Relaxed structures: amorphous In69Si16W9Mg6 oxide

A learned potential made each cell by melting and quenching, and DFT then relaxed it at 0 K.

A cell of the glass, with its volume free (In26Mg2O62Si6W3), relaxed in r2SCAN+rVV10:
99
Lattice="11.0288 0 0 0 11.0288 0 0 0 11.0288" pbc="T T T"
In 5.543 10.637 0.194
O 7.772 10.791 0.251
O 1.143 3.447 0.497
O 9.854 5.144 0.708
In 2.957 2.37 0.86
In 10.715 2.014 0.997
In 8.632 6.847 1.119
O 4.032 0.613 1.43
In 0.747 5.338 1.457
O 3.238 8.413 1.647
O 0.499 9.03 1.625
O 5.885 4.92 1.754
In 5.254 7.683 1.8
In 2.316 10.32 1.804
O 5.779 9.822 2.132
O 1.42 1.221 2.197
O 7.241 7.509 2.361
O 2.356 5.949 2.521
O 6.19 2.314 2.589
O 3.786 3.392 2.551
O 10.182 6.877 2.62
Si 5.39 3.74 2.703
O 9.861 1.875 2.875
Si 10.669 8.472 2.891
Mg 5.224 0.525 3.093
O 9.489 9.492 3.161
In 7.492 9.434 3.311
O 0.381 4.27 3.545
In 8.015 1.972 3.681
O 4.684 7.183 3.727
In 2.659 7.636 3.719
O 3.089 9.731 3.781
O 8.116 4.245 4.012
In 2.622 4.491 3.955
In 0.609 2.02 4.067
O 0.654 8.236 4.149
O 6.997 0.261 4.218
O 5.491 4.27 4.283
In 9.879 5.379 4.445
O 4.324 0.569 4.953
O 2.281 2.852 5.104
Si 6.902 4.075 5.14
O 7.168 8.528 5.125
In 5.915 6.975 5.278
O 1.444 0.193 5.445
O 2.861 6.003 5.381
W 3.019 10.41 5.508
O 7.005 2.55 5.646
O 9.653 6.899 5.849
O 10.559 2.035 5.853
Mg 6.029 0.835 5.996
O 2.43 8.493 5.975
O 6.839 5.33 6.173
O 9.926 9.969 6.171
In 0.191 8.342 6.252
O 9.293 4.277 6.441
In 8.084 9.375 6.804
O 4.722 7.321 6.965
In 2.404 2.906 7.137
Si 10.146 3.065 7.057
W 2.915 6.712 7.145
O 3.707 10.289 7.183
O 0.972 6.713 7.343
O 6.396 10.439 7.282
In 10.88 0.34 7.359
In 8.491 5.997 7.406
O 4.455 2.31 7.477
O 0.502 3.722 7.708
O 2.916 5.018 7.905
O 7.44 7.679 7.869
O 1.594 1.241 8.02
O 9.461 1.945 8.047
In 5.522 8.817 8.367
O 0.617 9.651 8.386
O 2.972 7.709 8.67
O 6.046 3.955 9.022
In 0.735 5.365 8.978
O 8.703 10.157 8.957
In 2.617 10.721 8.962
O 9.616 5.101 9.076
W 4.985 2.477 9.214
O 6.272 1.289 9.724
In 8.503 1.186 9.767
O 4.322 9.749 9.798
O 3.524 1.479 9.893
O 6.634 8.75 10.263
Si 8.058 9.469 10.307
Si 8.954 4.584 10.495
In 10.955 9.629 10.465
O 10.421 0.614 10.59
O 4.238 3.585 10.642
In 5.619 5.157 10.746
O 7.665 5.575 10.665
O 1.23 6.415 10.655
In 2.833 7.849 10.734
O 8.865 2.995 10.772
O 1.938 9.903 10.76
O 4.704 6.928 10.942
O 9.238 8.455 10.872

A cell of the glass, with its volume free (In26Mg2O65Si6W4), relaxed in r2SCAN+rVV10:
103
Lattice="10.9668 0 0 0 10.9668 0 0 0 10.9668" pbc="T T T"
O 7.16 7.256 0.068
O 4.67 6.396 0.316
O 1.671 6.256 0.436
Si 1.61 9.197 0.369
In 10.538 2.768 0.506
W 6.465 5.728 0.762
O 4.653 1.272 0.94
In 3.58 3.034 0.983
W 10.855 6.486 1.012
O 2.916 8.452 1.003
O 1.694 10.705 0.982
In 6.748 2.034 1.057
O 0.31 8.448 1.177
Mg 3.789 10.495 1.321
O 8.297 9.887 1.371
O 8.785 2.728 1.547
O 5.634 3.758 1.521
O 10.785 4.717 1.521
O 1.46 2.506 1.84
O 5.331 9.312 1.817
O 7.796 5.267 1.9
In 3.356 6.694 2.039
O 9.632 7.055 2.287
O 3.238 4.552 2.498
O 5.51 6.193 2.639
In 9.917 9.273 2.656
In 1.404 0.654 2.856
O 10.339 0.356 2.979
In 6.808 10.06 2.952
O 7.028 1.153 3.067
In 1.25 4.242 3.106
O 1.18 6.441 3.103
O 3.221 10.625 3.246
In 8.95 1.936 3.445
In 5.249 4.088 3.525
In 8.894 5.495 3.627
O 3.606 7.944 3.82
O 10.173 3.796 3.94
O 8.304 9.025 3.968
O 0.594 8.865 4.221
Si 3.728 9.511 4.307
In 5.549 7.226 4.439
O 7.211 3.566 4.537
Si 0.773 7.241 4.513
O 4.619 2.292 4.576
O 5.402 9.588 4.603
O 1.39 1.266 5.015
O 7.532 6.454 5.029
O 10.213 6.727 4.96
O 1.826 3.975 5.126
O 4.896 5.307 5.208
O 9.535 1.576 5.514
In 6.295 1.801 5.669
O 1.754 6.933 5.733
In 10.905 3.13 5.785
In 8.801 8.102 5.752
O 3.079 9.842 5.759
O 7.507 0.122 5.862
In 3.032 2.261 5.881
In 1.104 10.291 5.867
In 6.932 4.845 6.219
In 3.019 5.416 6.213
O 10.016 9.949 6.343
Si 9.021 0.313 6.421
O 5.003 7.721 6.456
In 5.861 9.691 6.741
O 9.569 4.373 6.949
O 3.778 3.652 7.228
O 5.186 0.579 7.306
O 7.615 8.749 7.26
O 6.891 3.065 7.353
O 1.138 2.861 7.454
O 1.078 0.277 7.856
O 5.927 5.627 7.865
Si 4.958 6.945 7.887
O 9.141 0.74 7.983
O 3.44 6.378 8.148
O 8.736 6.544 8.237
O 0.619 5.626 8.386
W 9.854 5.204 8.548
In 5.24 3.809 8.8
O 5.561 8.01 8.906
W 1.391 1.88 8.952
In 8.028 2.179 8.959
Mg 7.623 8.04 9.123
In 10.645 10.231 9.057
O 3.098 1.627 9.237
In 4.947 0.462 9.48
O 9.377 3.726 9.585
In 2.311 5.382 9.644
O 6.115 2.156 9.803
O 1.156 9.026 9.801
O 9.021 9.348 9.865
O 0.065 1.145 10.087
O 1.149 3.387 10.073
O 3.75 4.09 10.2
O 6.592 10.03 10.169
O 6.726 4.672 10.309
O 3.824 10.01 10.281
O 10.02 6.246 10.44
O 8.303 0.949 10.684
Si 8.062 10.305 10.793
In 5.087 8.484 10.893

A cell of the glass, with its volume free (In26Mg3O63Si6W3), relaxed in r2SCAN+rVV10:
101
Lattice="10.9612 0 0 0 10.9612 0 0 0 10.9612" pbc="T T T"
O 4.384 9.805 0.363
In 6.003 0.349 0.522
In 6.4 3.841 0.492
O 3.243 7.244 0.849
O 10.684 2.567 0.863
O 1.914 4.574 0.958
In 8.776 5.967 0.96
O 6.427 7.91 1.01
In 10.735 9.046 0.988
O 8.956 8.026 1.263
O 1.935 9.725 1.492
In 9.188 0.941 1.61
O 7.604 10.325 1.557
In 3.754 5.293 1.671
O 2.259 1.806 1.789
O 7.753 2.398 1.77
Si 7.534 8.704 1.849
O 7.152 5.254 1.952
O 5.015 3.788 2.141
O 5.047 0.708 2.266
O 0.664 7.329 2.297
O 10.065 5.186 2.406
In 0.766 3.597 2.504
O 10.39 10.356 2.628
In 2.663 8.072 2.806
In 1.522 0.233 2.996
In 4.115 2.389 3.29
Si 10.767 6.357 3.34
O 4.407 9.065 3.253
In 7.44 3.806 3.382
Si 4.673 10.619 3.441
O 3.199 6.195 3.54
O 7.569 8.488 3.465
O 0.245 1.768 3.668
O 2.498 3.596 3.808
O 3.411 0.526 4.102
O 0.738 5.321 4.187
O 9.773 7.26 4.225
O 1.834 9.424 4.288
In 9.348 9.437 4.339
O 9.232 3.213 4.406
O 8.9 0.635 4.548
O 5.939 10.647 4.473
O 5.991 2.66 4.553
Si 10.022 1.83 4.769
Mg 7.837 7.085 5.019
W 2.581 5.101 5.064
O 7.578 5.072 5.162
In 7.089 1.111 5.501
O 4.271 4.753 5.481
O 10.881 9.811 5.782
In 5.529 9.294 5.943
O 2.107 6.524 6.111
O 6.051 7.336 6.087
W 1.808 9.775 6.127
O 8.298 8.793 6.175
O 10.461 2.072 6.287
In 6.036 4.038 6.31
O 1.747 4.007 6.428
In 9.142 4.095 6.365
O 3.518 9.044 6.436
O 1.992 0.508 6.626
O 7.605 2.619 6.929
O 10.023 6.35 6.989
O 6.403 10.868 7.08
In 10.114 8.508 7.326
In 1.167 2.281 7.508
Mg 0.768 5.439 7.458
Si 5.959 6.726 7.605
O 1.278 8.706 7.558
O 7.073 5.552 7.747
Mg 2.886 7.394 7.758
O 5.092 3.147 7.917
O 4.484 6.144 7.855
O 10.242 4.11 8.165
O 9.464 10.563 8.231
In 7.58 9.512 8.382
In 6.52 1.714 8.663
O 6.164 7.903 8.726
In 8.913 6.018 8.792
O 2.063 5.862 8.882
In 3.793 4.434 8.953
O 2.339 2.964 9.14
O 8.979 8.052 9.056
O 0.136 1.547 9.234
O 3.478 8.404 9.352
Si 9.768 0.592 9.451
O 6.631 10.783 9.647
O 8.59 1.736 9.687
O 2.286 0.055 9.953
In 9.788 3.455 10.123
O 8.016 4.67 10.293
O 5.627 2.193 10.527
O 10.348 5.674 10.484
O 1.074 8.376 10.479
In 5.072 7.461 10.551
O 4.851 5.293 10.658
W 2.743 9.474 10.658
In 1.677 1.992 10.807
In 1.367 6.285 10.797
O 10.004 10.803 10.901

A cell of the glass, with its volume free (In26Mg2O62Si6W3), relaxed in r2SCAN+rVV10:
99
Lattice="10.9489 0 0 0 10.9489 0 0 0 10.9489" pbc="T T T"
O 2.889 9.387 0.048
In 8.462 0.408 0.342
O 3.147 6.912 0.349
O 0.247 7.506 0.299
O 3.18 4.312 0.745
In 1.404 5.663 0.733
Mg 4.754 5.768 0.734
In 3.622 0.222 1.002
O 1.904 1.793 1.019
O 4.478 2.223 1.005
O 5.538 10.473 1.146
O 7.434 2.081 1.187
In 9.332 8.32 1.152
O 0.142 4.154 1.55
O 7.89 4.46 1.849
O 7.945 9.803 1.798
In 2.736 8.182 1.998
O 9.887 0.922 2.163
Si 6.445 10.078 2.411
O 5.303 5.19 2.524
O 1.462 6.672 2.682
O 9.4 6.987 2.702
O 10.934 9.429 2.684
O 3.002 10.054 2.697
In 0.89 2.65 2.796
In 4.26 3.226 2.773
In 9.663 4.964 2.929
Si 6.744 4.643 3.051
O 5.918 8.689 3.108
In 8.111 1.815 3.24
Si 10.603 10.903 3.275
O 6.282 3.131 3.517
O 6.613 0.292 3.555
O 3.863 7.234 3.72
O 0.975 0.776 3.824
O 9.937 3.053 3.837
O 2.454 3.838 3.777
In 10.844 7.754 3.937
O 3.984 1.609 4.164
O 7.589 5.372 4.216
Si 5.004 8.195 4.347
In 2.333 5.928 4.539
O 9.547 10.746 4.53
In 2.899 10.772 4.605
O 0.116 5.432 4.686
O 1.559 7.861 5.193
O 4.437 9.449 5.25
In 5.863 1.621 5.329
O 7.882 2.015 5.312
O 5.913 7.507 5.525
In 2.798 2.826 5.718
O 9.518 7.232 5.724
In 9.642 2.864 5.95
Si 10.312 5.838 6.078
In 7.53 6.328 6.123
Si 9.606 10.61 6.171
O 4.776 3.112 6.328
O 2.614 0.808 6.391
O 2.782 4.975 6.44
O 0.166 9.995 6.478
O 9.173 4.793 6.556
O 0.806 2.985 6.744
In 6.08 9.275 6.849
O 8.343 9.825 6.757
O 5.786 0.344 6.996
O 9.819 1.077 6.986
In 0.97 8.153 7.13
O 0.382 6.062 7.304
In 4.66 4.88 7.37
In 0.941 0.923 7.527
O 6.611 5.252 7.672
O 7.21 7.813 7.895
Mg 1.375 4.486 8.005
O 4.053 6.706 8.487
O 10.451 8.267 8.612
O 2.2 8.422 8.767
O 4.843 9.38 8.839
In 8.589 9.153 8.863
In 5.747 0.678 9.018
O 4.31 3.859 9.237
O 1.863 2.916 9.435
O 0.808 0.374 9.47
In 6.884 6.343 9.454
O 6.792 2.514 9.564
In 10.182 6.387 9.608
O 7.412 10.65 9.636
W 3.921 8.058 9.669
O 0.795 5.135 9.762
O 3.913 1.153 9.857
O 8.691 4.727 9.961
In 0.82 9.322 10.154
O 8.454 7.414 10.336
W 3.427 2.913 10.43
O 9.305 2.262 10.514
In 0.32 2.08 10.635
O 5.436 7.409 10.609
O 9.813 9.875 10.738
W 7.624 3.48 10.81
O 6.241 4.75 10.839

A cell of the glass, with its volume free (In26Mg2O65Si6W4), relaxed in r2SCAN+rVV10:
103
Lattice="10.9735 0 0 0 10.9735 0 0 0 10.9735" pbc="T T T"
In 4.351 10.233 0
O 9.01 6.419 0.218
In 6.849 7.546 0.304
In 2.556 7.857 0.305
O 7.254 2.723 0.43
O 1.524 3.864 0.354
In 0.052 5.565 0.669
In 8.07 4.58 1.012
O 6.329 5.633 1.031
O 3.161 6.016 1.039
O 4.778 0.768 1.228
O 1.568 1.553 1.279
O 10.013 3.824 1.32
O 3.836 3.348 1.368
O 10.154 9.427 1.481
O 9.867 1.125 1.64
Si 2.23 3.022 1.622
O 7.076 9.028 1.783
In 8.184 10.788 1.774
O 3.414 9.111 1.91
In 4.669 5.287 2.228
In 0.581 10.889 2.347
O 0.494 6.498 2.485
O 8.424 6.816 2.914
O 5.181 7.197 2.938
In 10.336 2.667 3.049
O 1.689 3.659 3.024
O 6.861 1.186 3.139
In 10.151 8.013 3.081
O 7.92 3.734 3.23
Si 4.137 8.411 3.175
In 4.885 0.538 3.361
In 6.971 8.145 3.693
O 0.782 9.262 3.937
O 5.157 9.498 3.895
O 0.457 1.163 4.009
O 8.562 9.928 4.043
O 3.231 1.413 4.071
Si 7.457 2.393 4.076
O 4.576 4.484 4.106
O 2.981 7.733 4.115
In 0.816 5.521 4.204
In 8.61 5.451 4.508
O 10.273 4.074 4.617
O 8.851 1.695 4.692
In 3.042 3.262 4.899
O 10.162 6.868 4.981
Si 1.969 8.695 4.957
O 6.481 2.879 5.241
O 7.016 6.614 5.296
Mg 1.824 0.669 5.368
O 2.833 9.944 5.483
O 2.14 4.979 5.56
W 8.839 10.794 5.72
In 5.422 5.363 5.752
Mg 10.473 2.476 5.943
O 5.03 0.429 6.102
O 1.373 7.783 6.155
O 10.436 0.301 6.333
O 1.425 2.402 6.396
O 8.706 9.109 6.541
O 7.587 0.575 6.688
O 3.925 2.746 6.945
In 10.387 7.769 6.903
O 4.135 6.305 6.99
In 6.009 2.142 7.119
O 9.427 3.623 7.211
O 5.569 8.828 7.171
W 4.264 10.229 7.245
In 2.119 6.002 7.345
O 6.255 4.333 7.407
O 2.629 0.423 7.482
O 0.059 5.895 7.742
O 8.713 6.512 7.706
In 7.395 8.116 7.91
O 3.006 8.965 7.956
W 2.444 2.349 8.114
W 9.532 4.916 8.392
O 2.068 4.097 8.506
In 4.426 7.533 8.641
O 10.713 9.032 8.605
In 1.382 10.242 8.805
O 4.816 10.794 8.843
Si 6.344 4.912 8.916
O 6.26 6.548 8.986
O 0.999 1.479 9.088
O 6.53 1.947 9.116
O 2.725 6.59 9.349
O 7.885 4.597 9.405
O 3.551 2.13 9.557
O 9.221 1.818 9.68
O 10.522 4.354 9.769
O 7.936 8.638 9.817
O 5.149 4.322 9.864
Si 7.734 1.621 10.206
In 3.134 4.796 10.29
In 9.872 8.369 10.492
O 4.859 8.273 10.592
O 2.281 9.88 10.626
In 10.865 2.295 10.776
O 0.63 7.339 10.818
O 7.391 0.203 10.888
In 5.193 2.381 10.918

A cell of the glass, with its volume free (In26Mg3O63Si6W3), relaxed in r2SCAN+rVV10:
101
Lattice="10.8958 0 0 0 10.8958 0 0 0 10.8958" pbc="T T T"
O 4.37 4.935 0
O 3.446 1.675 0.354
O 10.201 3.643 0.487
O 7.789 9.903 0.639
O 6.545 1.292 0.769
In 7.922 2.891 0.812
O 0.858 8.126 0.898
O 2.078 5.802 1.18
In 9.913 9.285 1.222
O 1.062 1.842 1.277
Si 3.616 9.118 1.349
O 2.717 10.488 1.351
In 6.806 7.826 1.572
O 10.292 6.108 1.713
O 5.238 9.368 1.748
Si 10.66 2.725 1.816
O 7.782 5.873 1.803
Si 0.882 6.746 1.764
O 6.161 3.793 1.882
O 9.312 1.791 1.963
In 3.97 5.093 2.02
W 2.925 1.494 2.225
In 6.232 0.205 2.5
O 3.225 3.217 2.458
O 3.018 8.309 2.629
O 8.57 8.346 2.621
O 5.403 6.502 2.668
O 10.734 10.016 3.017
O 4.371 0.869 3.071
O 0.226 3.6 3.075
W 6.992 4.87 3.132
O 0.889 6.848 3.417
O 1.781 1.149 3.645
O 8.264 3.707 3.569
In 9.533 6.856 3.858
In 1.312 8.999 3.977
O 7.333 0.33 4.127
O 3.159 5.287 4.058
In 4.374 7.79 4.131
Mg 9.244 10.82 4.056
O 5.594 4.371 4.335
In 1.107 4.834 4.508
O 7.616 6.16 4.503
O 6.156 8.489 4.788
O 10.263 1.385 4.869
Si 0.983 1.409 5.061
Si 4.312 4.893 5.148
O 2.701 8.282 5.248
O 10.637 8.238 5.254
In 9.183 3.16 5.426
O 10.08 5.183 5.379
O 1.319 2.916 5.593
O 4.686 6.324 5.852
O 8.754 9.927 5.898
In 6.636 10.141 5.915
O 1.583 0.251 6.002
O 3.971 3.77 6.228
In 6.731 6.917 6.247
O 7.29 3.358 6.445
O 5.172 0.526 6.527
Si 9.855 8.914 6.508
O 1.667 5.455 6.562
In 5.475 2.488 6.979
In 2.869 7.191 7.031
O 9.32 7.542 7.231
Mg 10.711 6.009 7.306
O 9.589 2.505 7.423
In 2.163 3.468 7.387
O 3.901 8.971 7.42
In 3.144 10.869 7.373
O 6.566 8.587 7.57
O 10.703 9.717 7.654
O 7.308 5.912 8.023
O 3.486 1.958 8.107
In 8.174 3.831 8.333
In 10.003 0.718 8.422
O 4.235 6.543 8.663
O 1.351 7.076 8.662
O 5.748 3.46 8.848
O 10.052 4.951 8.881
In 8.056 7.964 8.883
O 8.273 10.28 8.88
O 0.761 1.85 9.01
In 4.888 8.598 9.161
O 2.279 10.114 9.186
O 2.18 4.204 9.379
In 0.611 8.794 9.489
In 5.925 5.522 9.584
O 5.632 10.601 9.627
Mg 0.313 3.58 9.713
O 8.164 1.75 9.771
In 3.996 3.05 9.897
In 2.713 6.196 10.08
W 7.252 0.152 10.219
O 9.535 7.77 10.302
O 7.713 4.514 10.365
O 6.478 7.519 10.361
In 1.624 0.631 10.497
O 10.627 10.457 10.48
In 9.384 5.697 10.833
O 3.637 8.21 10.893
